Relaxed crystal structures

K2ZnTe2 (I4/mmm), relaxed in r2SCAN:
{"group": "I4/mmm", "cell": {"a": 5.06, "c": 17.313}, "sites": [["Zn", "2a", 0, 0, 0], ["Te", "4e", 0, 0, 0.1397], ["K", "4e", 0, 0, 0.3454]]}

K2ZnTe2 (Imm2), relaxed in r2SCAN:
{"group": "Imm2", "cell": {"a": 4.451, "b": 9.821, "c": 8.409}, "sites": [["Zn", "2a", 0, 0, 0], ["Te", "2a", 0, 0, 0.296], ["Te", "2b", 0.5, 0, 0.8258], ["K", "4d", 0.5, 0.2583, 0.1411]]}

K2ZnTe2 (I4/mmm), relaxed in r2SCAN:
{"group": "I4/mmm", "cell": {"a": 6.791, "c": 13.523}, "sites": [["Zn", "2a", 0, 0, 0], ["Te", "4e", 0, 0, 0.1791], ["K", "4d", 0, 0.5, 0.25]]}

K2Zn2Te3 (Amm2), relaxed in r2SCAN:
{"group": "Amm2", "cell": {"a": 5.197, "b": 13.543, "c": 7.702}, "sites": [["Te", "2a", 0, 0, 0], ["Te", "4d", 0, 0.3276, -0.0043], ["Zn", "4d", 0, 0.3382, 0.3285], ["K", "4e", 0.5, 0.3476, 0.6853]]}

K2ZnTe2 (P-4m2), relaxed in r2SCAN:
{"group": "P-4m2", "cell": {"a": 4.69, "c": 7.567}, "sites": [["Zn", "1a", 0, 0, 0], ["Te", "2g", 0, 0.5, 0.1953], ["K", "2g", 0, 0.5, 0.6767]]}

CsKZnTe2 (I4mm), relaxed in r2SCAN:
{"group": "I4mm", "cell": {"a": 5.366, "c": 17.513}, "sites": [["Zn", "2a", 0, 0, 0], ["Te", "2a", 0, 0, 0.1382], ["Te", "2a", 0, 0, 0.862], ["Cs", "2a", 0, 0, 0.3549], ["K", "2a", 0, 0, 0.6576]]}
